Relaxed surfaces of GaBO3 (R-3c)

Miller indices refer to the conventional cell with roughly a = 4.6 Å, c = 14.2 Å. A slab's termination, or an adsorbate's site, needn't be the most stable one. Unless it was free, the lattice is the bulk crystal's, which may come from another functional.

A (10-14) slab with CO added as an adsorbate (B12CGa12O37), relaxed in r2SCAN with the first 20 atoms held:
62
Lattice="4.5722 7.0903 0 -4.5722 7.0903 0 0 0 20.8173" pbc="T T F"
O 0.788 2.609 5.715
O -0.8 6.151 5.715
O 3.772 6.152 5.716
O 0.788 9.696 5.717
O -1.33 3.524 6.387
B 0.072 3.512 6.405
O -3.254 7.068 6.383
B -0.084 7.055 6.405
O 1.318 7.066 6.385
B 4.489 7.056 6.405
O -1.33 10.612 6.387
B 0.073 10.601 6.405
Ga -2.213 5.326 6.602
Ga 2.358 5.327 6.602
Ga -2.371 8.872 6.602
Ga 2.202 8.871 6.603
O 0.72 4.45 7.246
O -0.732 7.995 7.245
O 3.842 7.996 7.245
O 0.72 11.542 7.245
O -1.595 5.595 8.408
O 2.988 5.59 8.414
O -2.993 9.142 8.41
O 1.578 9.155 8.422
Ga -0.011 1.198 9.147
O 0.916 6.513 9.148
Ga -0.003 8.286 9.148
O -0.925 2.968 9.163
Ga -0.012 4.74 9.155
O -3.662 6.512 9.157
B -2.29 6.51 9.153
B 2.288 6.508 9.151
B -2.295 10.058 9.154
O -0.924 10.057 9.159
B 2.273 10.066 9.183
Ga 0.008 11.823 9.169
O 1.577 3.88 9.899
O -1.592 7.428 9.893
O 2.982 7.425 9.897
O 1.584 10.974 9.942
O -0.724 5.046 11.035
O 0.715 1.485 11.06
O 0.702 8.56 11.068
O -0.741 12.12 11.079
Ga 2.193 4.15 11.7
Ga -2.225 7.694 11.691
Ga 2.351 7.7 11.698
Ga -2.347 4.169 11.81
O -1.337 2.388 11.923
B 0.061 2.412 11.899
O -3.274 5.981 11.929
B -0.081 5.974 11.873
O 1.317 5.957 11.924
O -1.352 9.489 11.922
B 0.052 9.5 11.905
B -0.101 13.069 11.911
O 0.766 3.328 12.596
O -0.808 6.858 12.591
O 3.752 6.875 12.609
O 0.76 10.394 12.605
C -1.59 4.54 13.903
O -1.34 4.624 14.992
